Relaxed structures: Pbcn Mo2C(101) on F-43m BAs(111)B

2 cells of Mo2C(101) on 8 of BAs(111)B, with [10-1] along [10-1]; the film is strained by −3.2% and −3.8% in the plane and +3.3% along its normal. The learned potential PET-MAD placed the film on the substrate, for up to three pairs of terminations. DFT then relaxed up to 6 Å on each side of the interface, with the rest of the substrate held and the rest of the film rigid, and the same atoms of each slab alone.

The interface (64 As, 64 B, 28 C and 56 Mo atoms), relaxed in r2SCAN+rVV10:
212
Lattice="6.7606 0 0 0 11.7097 0 0 0 48" pbc="T T F"
B 1.694 1.057 7.327
B 0.07 3.866 7.325
B 3.316 3.871 7.328
B 5.074 6.912 7.327
B 3.451 9.72 7.325
B 6.696 9.726 7.328
As 3.495 1.893 7.467
As 6.648 1.885 7.469
As 5.074 4.883 7.528
As 1.692 5.016 7.467
As 0.115 7.748 7.467
As 3.268 7.74 7.469
As 1.694 10.738 7.528
As 5.073 10.87 7.467
B 3.39 1.949 9.617
B 6.756 1.949 9.616
B 1.693 4.89 9.616
B 0.009 7.804 9.617
B 3.376 7.804 9.616
B 5.074 10.744 9.616
B 5.074 4.881 9.674
B 1.694 10.736 9.674
As 3.387 0.005 10.322
As 6.76 0.005 10.323
As 1.693 2.931 10.308
As 5.073 2.926 10.322
As 0.007 5.86 10.322
As 3.38 5.86 10.323
As 1.693 8.781 10.322
As 5.073 8.786 10.308
B 0 0 12.38
B 3.38 0 12.38
B 1.69 2.927 12.38
B 5.07 2.927 12.38
B 0 5.855 12.38
B 3.38 5.855 12.38
B 1.69 8.782 12.38
B 5.07 8.782 12.38
As 1.69 0.976 13.07
As 5.07 0.976 13.07
As 0 3.903 13.07
As 3.38 3.903 13.07
As 1.69 6.831 13.07
As 5.07 6.831 13.07
As 0 9.758 13.07
As 3.38 9.758 13.07
B 1.69 0.976 15.14
B 5.07 0.976 15.14
B 0 3.903 15.14
B 3.38 3.903 15.14
B 1.69 6.831 15.14
B 5.07 6.831 15.14
B 0 9.758 15.14
B 3.38 9.758 15.14
As 0 1.952 15.83
As 3.38 1.952 15.83
As 1.69 4.879 15.83
As 5.07 4.879 15.83
As 0 7.807 15.83
As 3.38 7.807 15.83
As 1.69 10.734 15.83
As 5.07 10.734 15.83
B 0 1.952 17.9
B 3.38 1.952 17.9
B 1.69 4.879 17.9
B 5.07 4.879 17.9
B 0 7.807 17.9
B 3.38 7.807 17.9
B 1.69 10.734 17.9
B 5.07 10.734 17.9
As 0 0 18.59
As 3.38 0 18.59
As 1.69 2.927 18.59
As 5.07 2.927 18.59
As 0 5.855 18.59
As 3.38 5.855 18.59
As 1.69 8.782 18.59
As 5.07 8.782 18.59
B 0 0 20.66
B 3.38 0 20.66
B 1.69 2.927 20.66
B 5.07 2.927 20.66
B 0 5.855 20.66
B 3.38 5.855 20.66
B 1.69 8.782 20.66
B 5.07 8.782 20.66
As 1.69 0.976 21.35
As 5.07 0.976 21.35
As 0 3.903 21.35
As 3.38 3.903 21.35
As 1.69 6.831 21.35
As 5.07 6.831 21.35
As 0 9.758 21.35
As 3.38 9.758 21.35
B 1.675 0.999 23.41
B 5.065 0.971 23.398
B 0.004 3.904 23.429
B 3.396 3.914 23.426
B 1.673 6.846 23.416
B 5.063 6.826 23.413
B 0.006 9.756 23.425
B 3.387 9.769 23.424
As 6.727 1.948 24.118
As 3.382 1.953 24.072
As 1.699 4.905 24.102
As 5.093 4.88 24.135
As 3.372 7.808 24.079
As 6.73 7.802 24.132
As 5.09 10.735 24.105
As 1.693 10.771 24.095
B 3.369 1.959 26.111
B 3.344 7.828 26.125
B 1.683 10.773 26.144
B 6.675 1.955 26.204
B 1.705 4.896 26.158
B 5.108 4.853 26.217
B 6.684 7.815 26.231
B 5.104 10.71 26.164
As 1.649 2.885 26.712
As 1.642 8.784 26.746
As 3.495 0.044 26.867
As 3.471 5.911 26.898
As 4.966 8.804 26.931
As 6.704 0.033 27
As 4.985 2.923 26.985
As 6.756 5.871 27.015
Mo 1.862 4.612 28.531
Mo 1.828 10.558 28.53
B 5.448 7.37 29.249
B 1.969 1.369 29.262
Mo 3.868 0.049 29.537
Mo 3.943 5.817 29.519
Mo 4.052 8.889 29.493
Mo 4.091 2.805 29.559
C 2.072 2.907 29.666
C 5.396 4.42 29.709
C 1.992 8.873 29.674
C 5.391 10.369 29.701
Mo 0.06 5.871 29.823
Mo 0.051 0.126 29.889
Mo 0.071 2.954 30.146
Mo 0.024 8.87 30.177
Mo 2.277 7.5 31.228
Mo 2.215 4.349 31.31
Mo 2.172 10.302 31.344
Mo 2.229 1.537 31.433
C 0.272 7.271 31.509
C 3.606 0.011 31.646
C 0.192 1.443 31.558
C 3.567 5.892 31.562
Mo 5.023 4.423 31.835
Mo 4.97 7.388 31.815
Mo 5.035 10.268 31.831
Mo 4.944 1.548 31.865
Mo 0.409 8.753 33.046
Mo 0.306 0.019 33.081
Mo 0.391 2.929 33.062
Mo 0.295 5.869 33.058
C 5.136 2.967 33.37
C 1.75 4.462 33.377
C 5.153 8.802 33.355
C 1.751 10.297 33.408
Mo 3.212 5.884 33.635
Mo 3.121 8.758 33.626
Mo 3.22 0.006 33.694
Mo 3.124 2.944 33.691
Mo 5.334 1.518 34.887
Mo 5.253 4.416 34.881
Mo 5.334 7.373 34.887
Mo 5.253 10.271 34.881
C 3.316 1.483 35.168
C 6.699 5.849 35.171
C 3.316 7.338 35.168
C 6.699 11.704 35.171
Mo 1.299 1.529 35.446
Mo 1.299 7.384 35.446
Mo 1.378 4.418 35.46
Mo 1.378 10.273 35.46
Mo 3.413 0.011 36.672
Mo 3.521 2.887 36.69
Mo 3.413 5.865 36.672
Mo 3.521 8.742 36.69
C 1.512 2.973 36.989
C 4.861 4.444 36.984
C 1.512 8.828 36.989
C 4.861 10.299 36.984
Mo 6.292 0.043 37.239
Mo 6.259 2.942 37.219
Mo 6.292 5.897 37.239
Mo 6.259 8.796 37.219
Mo 1.698 1.541 38.527
Mo 1.698 7.396 38.527
Mo 1.638 4.444 38.551
Mo 1.638 10.299 38.551
C 6.426 1.495 38.743
C 6.426 7.35 38.743
C 3.054 0.024 38.868
Mo 4.406 1.515 38.928
C 3.054 5.879 38.868
Mo 4.406 7.37 38.928
Mo 4.485 4.459 39.048
Mo 4.485 10.313 39.048
Mo 6.676 5.721 40.055
Mo 6.676 11.576 40.055
Mo 6.468 2.962 40.174
Mo 6.468 8.816 40.174
C 4.482 2.873 40.528
C 4.482 8.728 40.528
Mo 2.496 2.832 40.641
Mo 2.496 8.686 40.641
C 1.23 4.348 40.729
C 1.23 10.203 40.729

The strained slab of Pbcn Mo2C(101) alone (28 C and 56 Mo atoms), relaxed in r2SCAN+rVV10:
84
Lattice="6.7606 0 0 0 11.7097 0 0 0 25.6" pbc="T T F"
Mo 1.89 4.973 6.81
Mo 1.89 10.828 6.81
C 5.41 4.592 7.461
C 5.41 10.447 7.461
Mo 4.018 0.197 7.639
Mo 4.018 6.052 7.639
Mo 4.057 3.038 7.688
C 1.985 3.124 7.655
Mo 4.057 8.893 7.688
C 1.985 8.979 7.655
Mo 0.061 0.063 8.283
Mo 0.008 3.213 8.273
Mo 0.061 5.918 8.283
Mo 0.008 9.068 8.273
Mo 2.205 1.761 9.303
Mo 2.205 7.615 9.303
Mo 2.178 4.613 9.363
Mo 2.178 10.468 9.363
C 3.587 0.231 9.649
C 0.183 1.657 9.641
C 3.588 6.086 9.649
C 0.183 7.512 9.641
Mo 4.9 1.775 9.91
Mo 5.045 4.639 9.942
Mo 4.9 7.63 9.91
Mo 5.045 10.494 9.942
Mo 0.291 0.226 11.149
Mo 0.37 3.11 11.146
Mo 0.291 6.081 11.149
Mo 0.37 8.965 11.146
C 5.11 3.167 11.451
C 1.73 4.637 11.462
C 5.11 9.022 11.451
C 1.73 10.492 11.462
Mo 3.177 0.214 11.73
Mo 3.081 3.095 11.725
Mo 3.177 6.069 11.73
Mo 3.081 8.95 11.725
Mo 5.305 1.719 12.967
Mo 5.224 4.617 12.961
Mo 5.305 7.574 12.967
Mo 5.224 10.472 12.961
C 3.287 1.684 13.248
C 3.287 7.539 13.248
C 6.671 0.195 13.251
C 6.671 6.05 13.251
Mo 1.27 1.73 13.526
Mo 1.349 4.619 13.54
Mo 1.27 7.585 13.526
Mo 1.349 10.474 13.54
Mo 3.384 0.211 14.752
Mo 3.492 3.088 14.77
Mo 3.384 6.066 14.752
Mo 3.492 8.943 14.77
C 1.483 3.174 15.069
C 4.832 4.645 15.064
C 1.483 9.029 15.069
C 4.832 10.5 15.064
Mo 6.263 0.244 15.319
Mo 6.231 3.143 15.299
Mo 6.263 6.098 15.319
Mo 6.231 8.997 15.299
Mo 1.669 1.742 16.607
Mo 1.609 4.645 16.631
Mo 1.669 7.597 16.607
Mo 1.609 10.499 16.631
C 6.398 1.696 16.823
C 6.398 7.551 16.823
C 3.026 0.225 16.948
C 3.026 6.08 16.948
Mo 4.378 1.716 17.008
Mo 4.378 7.571 17.008
Mo 4.456 4.66 17.128
Mo 4.456 10.515 17.128
Mo 6.647 0.067 18.135
Mo 6.647 5.922 18.135
Mo 6.439 3.163 18.254
Mo 6.439 9.018 18.254
C 4.453 3.074 18.608
C 4.453 8.929 18.608
Mo 2.467 3.033 18.721
Mo 2.467 8.887 18.721
C 1.202 4.549 18.809
C 1.202 10.404 18.809

The interface (64 As, 64 B, 28 C and 56 Mo atoms), relaxed in r2SCAN+rVV10:
212
Lattice="6.7606 0 0 0 11.7097 0 0 0 48" pbc="T T F"
B 1.694 1.057 7.429
B 0.07 3.866 7.428
B 3.316 3.871 7.431
B 5.074 6.912 7.429
B 3.451 9.72 7.428
B 6.696 9.726 7.431
As 3.495 1.893 7.569
As 6.648 1.885 7.572
As 5.074 4.883 7.631
As 1.692 5.016 7.57
As 0.115 7.748 7.569
As 3.268 7.74 7.572
As 1.694 10.738 7.631
As 5.073 10.87 7.57
B 3.39 1.949 9.72
B 6.756 1.949 9.719
B 1.693 4.89 9.719
B 0.009 7.804 9.72
B 3.376 7.804 9.719
B 5.074 10.744 9.719
B 5.074 4.881 9.776
B 1.694 10.736 9.776
As 3.387 0.005 10.425
As 6.76 0.005 10.425
As 1.693 2.931 10.411
As 5.073 2.926 10.425
As 0.007 5.86 10.425
As 3.38 5.86 10.425
As 1.693 8.781 10.425
As 5.073 8.786 10.411
B 0 0 12.482
B 3.38 0 12.482
B 1.69 2.927 12.482
B 5.07 2.927 12.482
B 0 5.855 12.482
B 3.38 5.855 12.482
B 1.69 8.782 12.482
B 5.07 8.782 12.482
As 1.69 0.976 13.172
As 5.07 0.976 13.172
As 0 3.903 13.172
As 3.38 3.903 13.172
As 1.69 6.831 13.172
As 5.07 6.831 13.172
As 0 9.758 13.172
As 3.38 9.758 13.172
B 1.69 0.976 15.242
B 5.07 0.976 15.242
B 0 3.903 15.242
B 3.38 3.903 15.242
B 1.69 6.831 15.242
B 5.07 6.831 15.242
B 0 9.758 15.242
B 3.38 9.758 15.242
As 0 1.952 15.932
As 3.38 1.952 15.932
As 1.69 4.879 15.932
As 5.07 4.879 15.932
As 0 7.807 15.932
As 3.38 7.807 15.932
As 1.69 10.734 15.932
As 5.07 10.734 15.932
B 0 1.952 18.003
B 3.38 1.952 18.003
B 1.69 4.879 18.003
B 5.07 4.879 18.003
B 0 7.807 18.003
B 3.38 7.807 18.003
B 1.69 10.734 18.003
B 5.07 10.734 18.003
As 0 0 18.692
As 3.38 0 18.692
As 1.69 2.927 18.692
As 5.07 2.927 18.692
As 0 5.855 18.692
As 3.38 5.855 18.692
As 1.69 8.782 18.692
As 5.07 8.782 18.692
B 0 0 20.762
B 3.38 0 20.762
B 1.69 2.927 20.762
B 5.07 2.927 20.762
B 0 5.855 20.762
B 3.38 5.855 20.762
B 1.69 8.782 20.762
B 5.07 8.782 20.762
As 1.69 0.976 21.453
As 5.07 0.976 21.453
As 0 3.903 21.453
As 3.38 3.903 21.453
As 1.69 6.831 21.453
As 5.07 6.831 21.453
As 0 9.758 21.453
As 3.38 9.758 21.453
B 1.701 0.972 23.522
B 5.068 0.982 23.515
B 3.387 3.895 23.511
B 6.757 3.905 23.511
B 1.691 6.844 23.53
B 5.068 6.825 23.543
B 3.381 9.745 23.511
B 6.754 9.759 23.513
As 0.006 1.951 24.185
As 3.39 1.951 24.246
As 1.7 4.882 24.158
As 5.063 4.865 24.225
As 6.754 7.82 24.233
As 1.694 10.72 24.179
As 5.058 10.74 24.18
As 3.383 7.804 24.258
B 6.75 1.946 26.244
B 1.7 4.918 26.18
B 1.7 10.726 26.219
B 5.041 10.776 26.221
B 5.063 4.851 26.294
B 0.015 7.807 26.338
B 3.411 1.927 26.368
B 3.373 7.769 26.382
As 1.694 2.977 26.883
As 0.004 5.821 26.924
As 0.009 11.685 26.893
As 5.057 8.855 26.998
As 3.338 11.674 27.023
As 5.124 2.915 27.09
As 3.37 5.793 27.053
As 1.702 8.829 27.052
B 1.659 3.863 28.907
B 4.945 9.723 28.938
Mo 0.159 2.396 29.15
Mo 0.226 8.372 29.282
C 1.62 0.98 29.429
Mo 0.186 5.451 29.434
C 1.649 6.917 29.448
Mo 0.221 11.163 29.402
C 5.051 11.271 29.378
C 5.001 5.363 29.471
Mo 3.034 5.399 29.709
Mo 3.118 11.257 29.692
Mo 3.062 8.402 29.757
Mo 3.042 2.41 29.917
Mo 5.152 0.965 30.988
Mo 5.09 6.889 30.987
Mo 5.207 3.993 31.063
Mo 5.198 9.796 31.114
C 6.562 2.444 31.23
C 3.201 3.956 31.289
C 6.575 8.258 31.313
C 3.178 9.82 31.258
Mo 1.247 1 31.533
Mo 1.183 3.959 31.507
Mo 1.304 6.87 31.55
Mo 1.187 9.795 31.576
Mo 3.287 2.447 32.792
Mo 3.359 5.347 32.824
Mo 3.288 8.33 32.805
Mo 3.359 11.214 32.825
C 4.736 1.026 33.063
C 1.336 5.382 33.064
C 4.726 6.882 33.078
C 1.339 11.248 33.071
Mo 6.178 2.459 33.352
Mo 6.082 5.345 33.354
Mo 6.18 8.307 33.376
Mo 6.095 11.223 33.397
Mo 1.45 1.005 34.589
Mo 1.531 3.962 34.594
Mo 1.45 6.86 34.589
Mo 1.531 9.817 34.594
C 2.896 2.438 34.878
C 6.273 3.927 34.875
C 2.896 8.293 34.878
C 6.273 9.782 34.875
Mo 4.335 1.007 35.167
Mo 4.256 3.973 35.153
Mo 4.335 6.862 35.167
Mo 4.256 9.828 35.153
Mo 6.377 2.465 36.388
Mo 6.477 5.345 36.393
Mo 6.377 8.32 36.388
Mo 6.477 11.2 36.393
C 1.058 1.033 36.695
C 4.463 5.416 36.671
C 1.058 6.888 36.695
C 4.463 11.271 36.671
Mo 2.446 5.376 36.935
Mo 2.446 11.231 36.935
Mo 2.491 2.477 36.952
Mo 2.491 8.332 36.952
Mo 4.524 1.003 38.221
Mo 4.642 3.994 38.216
Mo 4.524 6.857 38.221
Mo 4.642 9.849 38.216
C 6.004 2.434 38.471
C 2.627 3.954 38.46
C 6.004 8.289 38.471
C 2.627 9.809 38.46
Mo 0.623 3.966 38.703
Mo 0.623 9.821 38.703
Mo 0.702 1.006 38.798
Mo 0.702 6.861 38.798
Mo 2.84 2.367 39.794
Mo 2.84 8.222 39.794
Mo 2.726 5.471 39.899
Mo 2.726 11.326 39.899
C 0.76 5.347 40.339
C 0.76 11.202 40.339
Mo 5.492 2.477 40.409
Mo 5.561 5.257 40.407
Mo 5.492 8.332 40.409
Mo 5.561 11.112 40.407
C 4.163 0.951 40.601
C 4.163 6.806 40.601

The strained slab of Pbcn Mo2C(101) alone (28 C and 56 Mo atoms), relaxed in r2SCAN+rVV10:
84
Lattice="6.7606 0 0 0 11.7097 0 0 0 25.6" pbc="T T F"
C 1.681 0.922 7.012
C 1.681 6.777 7.012
Mo 0.415 2.491 7.28
Mo 0.252 5.289 7.344
C 5.039 5.327 7.338
Mo 0.415 8.346 7.279
Mo 0.252 11.143 7.344
C 5.039 11.182 7.338
Mo 3.102 5.418 7.758
Mo 3.102 11.273 7.758
Mo 3.022 2.294 7.944
Mo 3.022 8.148 7.944
Mo 5.146 1.015 8.887
Mo 5.146 6.87 8.887
Mo 5.211 3.953 8.975
Mo 5.211 9.807 8.975
C 6.601 2.423 9.202
C 3.204 3.929 9.214
C 6.601 8.277 9.202
C 3.204 9.784 9.214
Mo 1.305 0.984 9.425
Mo 1.305 6.839 9.425
Mo 1.188 3.98 9.474
Mo 1.188 9.835 9.473
Mo 3.325 2.453 10.733
Mo 3.371 5.356 10.733
Mo 3.325 8.308 10.733
Mo 3.371 11.211 10.732
C 4.763 1.01 10.975
C 1.347 5.399 11
C 4.763 6.865 10.975
C 1.347 11.254 11
Mo 6.209 2.438 11.294
Mo 6.09 5.32 11.295
Mo 6.209 8.293 11.294
Mo 6.09 11.175 11.296
Mo 1.475 0.995 12.514
Mo 1.556 3.951 12.52
Mo 1.475 6.849 12.514
Mo 1.556 9.806 12.52
C 2.921 2.427 12.803
C 6.298 3.917 12.801
C 2.921 8.282 12.803
C 6.298 9.771 12.801
Mo 4.36 0.997 13.093
Mo 4.281 3.962 13.079
Mo 4.36 6.851 13.093
Mo 4.281 9.817 13.079
Mo 6.402 2.455 14.314
Mo 6.502 5.334 14.319
Mo 6.402 8.309 14.314
Mo 6.502 11.189 14.319
C 1.082 1.023 14.621
C 4.487 5.405 14.597
C 1.082 6.877 14.621
C 4.487 11.26 14.597
Mo 2.516 2.466 14.878
Mo 2.471 5.365 14.861
Mo 2.516 8.321 14.878
Mo 2.471 11.22 14.861
Mo 4.549 0.992 16.147
Mo 4.666 3.984 16.142
Mo 4.549 6.847 16.147
Mo 4.666 9.838 16.142
C 6.029 2.423 16.396
C 2.652 3.944 16.386
C 6.029 8.278 16.396
C 2.652 9.799 16.386
Mo 0.648 3.956 16.629
Mo 0.648 9.81 16.629
Mo 0.727 0.995 16.723
Mo 0.727 6.85 16.723
Mo 2.864 2.356 17.719
Mo 2.864 8.211 17.719
Mo 2.75 5.46 17.825
Mo 2.75 11.315 17.825
Mo 5.517 2.466 18.334
Mo 5.586 5.247 18.332
C 0.785 5.336 18.265
Mo 5.517 8.321 18.334
Mo 5.586 11.102 18.332
C 0.785 11.191 18.265
C 4.188 0.94 18.527
C 4.188 6.795 18.527

The interface (64 As, 64 B, 28 C and 56 Mo atoms), relaxed in r2SCAN+rVV10:
212
Lattice="6.7606 0 0 0 11.7097 0 0 0 48" pbc="T T F"
B 1.694 1.057 7.129
B 0.07 3.866 7.128
B 3.316 3.871 7.13
B 5.074 6.912 7.129
B 3.451 9.72 7.128
B 6.696 9.726 7.13
As 3.495 1.893 7.269
As 6.648 1.885 7.272
As 5.074 4.883 7.331
As 1.692 5.016 7.27
As 0.115 7.748 7.269
As 3.268 7.74 7.272
As 1.694 10.738 7.331
As 5.073 10.87 7.27
B 3.39 1.949 9.42
B 6.756 1.949 9.419
B 1.693 4.89 9.418
B 0.009 7.804 9.42
B 3.376 7.804 9.419
B 5.074 10.744 9.418
B 5.074 4.881 9.476
B 1.694 10.736 9.476
As 3.387 0.005 10.125
As 6.76 0.005 10.125
As 1.693 2.931 10.111
As 5.073 2.926 10.125
As 0.007 5.86 10.125
As 3.38 5.86 10.125
As 1.693 8.781 10.125
As 5.073 8.786 10.111
B 0 0 12.182
B 3.38 0 12.182
B 1.69 2.927 12.182
B 5.07 2.927 12.182
B 0 5.855 12.182
B 3.38 5.855 12.182
B 1.69 8.782 12.182
B 5.07 8.782 12.182
As 1.69 0.976 12.873
As 5.07 0.976 12.873
As 0 3.903 12.873
As 3.38 3.903 12.873
As 1.69 6.831 12.873
As 5.07 6.831 12.873
As 0 9.758 12.873
As 3.38 9.758 12.873
B 1.69 0.976 14.942
B 5.07 0.976 14.942
B 0 3.903 14.942
B 3.38 3.903 14.942
B 1.69 6.831 14.942
B 5.07 6.831 14.942
B 0 9.758 14.942
B 3.38 9.758 14.942
As 0 1.952 15.633
As 3.38 1.952 15.633
As 1.69 4.879 15.633
As 5.07 4.879 15.633
As 0 7.807 15.633
As 3.38 7.807 15.633
As 1.69 10.734 15.633
As 5.07 10.734 15.633
B 0 1.952 17.703
B 3.38 1.952 17.703
B 1.69 4.879 17.703
B 5.07 4.879 17.703
B 0 7.807 17.703
B 3.38 7.807 17.703
B 1.69 10.734 17.703
B 5.07 10.734 17.703
As 0 0 18.392
As 3.38 0 18.392
As 1.69 2.927 18.392
As 5.07 2.927 18.392
As 0 5.855 18.392
As 3.38 5.855 18.392
As 1.69 8.782 18.392
As 5.07 8.782 18.392
B 0 0 20.462
B 3.38 0 20.462
B 1.69 2.927 20.462
B 5.07 2.927 20.462
B 0 5.855 20.462
B 3.38 5.855 20.462
B 1.69 8.782 20.462
B 5.07 8.782 20.462
As 1.69 0.976 21.152
As 5.07 0.976 21.152
As 0 3.903 21.152
As 3.38 3.903 21.152
As 1.69 6.831 21.152
As 5.07 6.831 21.152
As 0 9.758 21.152
As 3.38 9.758 21.152
B 1.703 0.97 23.25
B 5.085 0.986 23.228
B 0.012 3.892 23.201
B 3.39 3.901 23.205
B 1.684 6.846 23.226
B 5.06 6.831 23.231
B 0.011 9.745 23.201
B 3.382 9.758 23.216
As 0.016 1.952 23.944
As 3.4 1.967 23.947
As 1.695 4.886 23.855
As 5.087 4.863 23.872
As 6.744 7.804 23.928
As 1.689 10.711 23.923
As 5.093 10.729 23.853
As 3.368 7.824 23.951
B 1.707 4.911 25.877
B 5.115 4.857 25.912
B 5.117 10.756 25.872
B 0.031 1.948 26.049
B 6.753 7.792 26.022
B 1.685 10.688 25.994
B 3.438 1.97 26.058
B 3.329 7.816 26.074
As 3.419 5.832 26.568
As 3.415 11.678 26.575
As 1.734 2.999 26.659
As 0.011 5.813 26.662
As 5.031 8.836 26.676
As 0.021 11.67 26.708
As 5.124 2.965 26.802
As 1.617 8.756 26.85
B 1.53 3.795 28.545
B 5.015 9.677 28.615
Mo 3.852 5.242 29.015
C 1.893 5.283 28.977
Mo 3.689 11.337 29.044
C 5.057 1.06 29.067
C 5.156 6.782 29.081
C 1.726 11.315 29.117
Mo 6.498 8.266 29.154
Mo 6.352 2.562 29.271
Mo 6.674 5.334 29.311
Mo 6.505 11.276 29.344
Mo 1.827 1.046 30.623
Mo 1.921 6.732 30.554
Mo 1.942 9.76 30.566
Mo 1.92 3.871 30.723
C 6.686 9.685 30.736
C 3.296 2.374 30.835
C 3.276 8.222 30.807
C 6.64 3.881 30.851
Mo 4.675 9.698 31.011
Mo 4.752 6.799 31.113
Mo 4.733 0.974 31.169
Mo 4.654 3.837 31.203
Mo 0.005 8.273 32.344
Mo 0.104 11.116 32.336
Mo 0.003 2.402 32.373
Mo 0.107 5.317 32.377
C 4.842 5.339 32.648
C 1.464 6.837 32.619
C 4.834 11.14 32.593
C 1.457 0.951 32.661
Mo 2.837 5.304 32.946
Mo 2.909 8.246 32.914
Mo 2.812 11.103 32.879
Mo 2.914 2.366 32.967
Mo 5.047 9.765 34.143
Mo 4.956 0.923 34.162
Mo 5.046 3.913 34.18
Mo 4.952 6.804 34.165
C 6.404 2.372 34.445
C 3.02 3.861 34.443
C 6.404 8.226 34.445
C 3.02 9.716 34.443
Mo 1.083 0.941 34.735
Mo 1.003 3.906 34.721
Mo 1.083 6.795 34.735
Mo 1.003 9.761 34.721
Mo 3.13 2.394 35.947
Mo 3.13 8.249 35.947
Mo 3.217 5.287 35.96
Mo 3.217 11.142 35.96
C 4.579 0.966 36.234
C 1.2 5.354 36.241
C 4.579 6.821 36.234
C 1.2 11.209 36.241
Mo 6.012 2.401 36.542
Mo 5.946 5.294 36.528
Mo 6.012 8.256 36.542
Mo 5.946 11.149 36.528
Mo 1.284 0.954 37.782
Mo 1.386 3.946 37.769
Mo 1.284 6.809 37.782
Mo 1.386 9.801 37.769
C 2.745 2.4 38.024
C 2.745 8.255 38.024
C 6.12 3.842 38.058
C 6.12 9.697 38.058
Mo 4.142 0.896 38.318
Mo 4.102 3.957 38.327
Mo 4.142 6.751 38.318
Mo 4.102 9.812 38.327
Mo 6.306 5.372 39.444
Mo 6.306 11.226 39.444
Mo 6.254 2.302 39.494
Mo 6.254 8.157 39.494
Mo 2.372 2.354 40.035
Mo 2.284 5.217 40.003
C 4.327 5.224 40.003
Mo 2.372 8.209 40.035
Mo 2.284 11.071 40.003
C 4.327 11.079 40.003
C 0.937 0.944 40.068
C 0.937 6.799 40.068
Mo 4.441 1.159 40.899
Mo 4.441 7.014 40.899

The strained slab of Pbcn Mo2C(101) alone (28 C and 56 Mo atoms), relaxed in r2SCAN+rVV10:
84
Lattice="6.7606 0 0 0 11.7097 0 0 0 25.6" pbc="T T F"
C 5.2 0.882 6.732
C 5.2 6.737 6.732
Mo 3.871 5.281 6.923
Mo 3.871 11.136 6.923
C 1.871 5.297 6.979
C 1.871 11.152 6.979
Mo 6.654 5.303 7.354
Mo 6.654 11.158 7.353
Mo 6.481 2.245 7.479
Mo 6.481 8.1 7.479
Mo 1.913 0.979 8.476
Mo 1.98 3.891 8.548
Mo 1.914 6.834 8.476
Mo 1.98 9.746 8.548
C 3.335 2.385 8.68
C 3.335 8.239 8.68
C 6.705 3.863 8.778
C 6.705 9.718 8.778
Mo 4.755 0.933 8.91
Mo 4.755 6.788 8.91
Mo 4.673 3.887 9.003
Mo 4.673 9.742 9.003
Mo 0.077 2.421 10.293
Mo 0.115 5.302 10.279
Mo 0.077 8.275 10.293
Mo 0.115 11.157 10.279
C 1.51 0.963 10.536
C 4.846 5.336 10.511
C 1.51 6.817 10.535
C 4.846 11.19 10.511
Mo 2.961 2.372 10.839
Mo 2.836 5.249 10.812
Mo 2.961 8.227 10.839
Mo 2.836 11.104 10.812
Mo 4.981 0.948 12.046
Mo 4.981 6.803 12.046
Mo 5.078 3.923 12.082
Mo 5.078 9.778 12.082
C 3.051 3.859 12.349
C 3.051 9.714 12.349
C 6.435 2.37 12.352
C 6.435 8.225 12.352
Mo 1.113 0.939 12.641
Mo 1.034 3.905 12.627
Mo 1.113 6.794 12.641
Mo 1.034 9.76 12.627
Mo 3.16 2.393 13.854
Mo 3.248 5.285 13.867
Mo 3.16 8.248 13.854
Mo 3.248 11.14 13.867
C 4.609 0.964 14.141
C 1.23 5.352 14.148
C 4.609 6.819 14.141
C 1.23 11.207 14.148
Mo 6.042 2.399 14.449
Mo 5.977 5.293 14.434
Mo 6.042 8.254 14.449
Mo 5.977 11.148 14.434
Mo 1.315 0.953 15.689
Mo 1.416 3.945 15.675
Mo 1.315 6.807 15.689
Mo 1.416 9.8 15.675
C 2.776 2.399 15.93
C 2.776 8.254 15.93
C 6.15 3.84 15.965
C 6.15 9.695 15.965
Mo 4.173 0.895 16.225
Mo 4.132 3.956 16.233
Mo 4.173 6.75 16.225
Mo 4.132 9.81 16.233
Mo 6.284 2.3 17.4
Mo 6.336 5.37 17.351
Mo 6.284 8.155 17.4
Mo 6.336 11.225 17.351
Mo 2.402 2.353 17.941
Mo 2.315 5.215 17.91
C 4.358 5.223 17.909
Mo 2.402 8.208 17.941
Mo 2.315 11.07 17.91
C 4.358 11.078 17.909
C 0.967 0.943 17.974
C 0.967 6.798 17.974
Mo 4.471 1.157 18.805
Mo 4.471 7.012 18.805
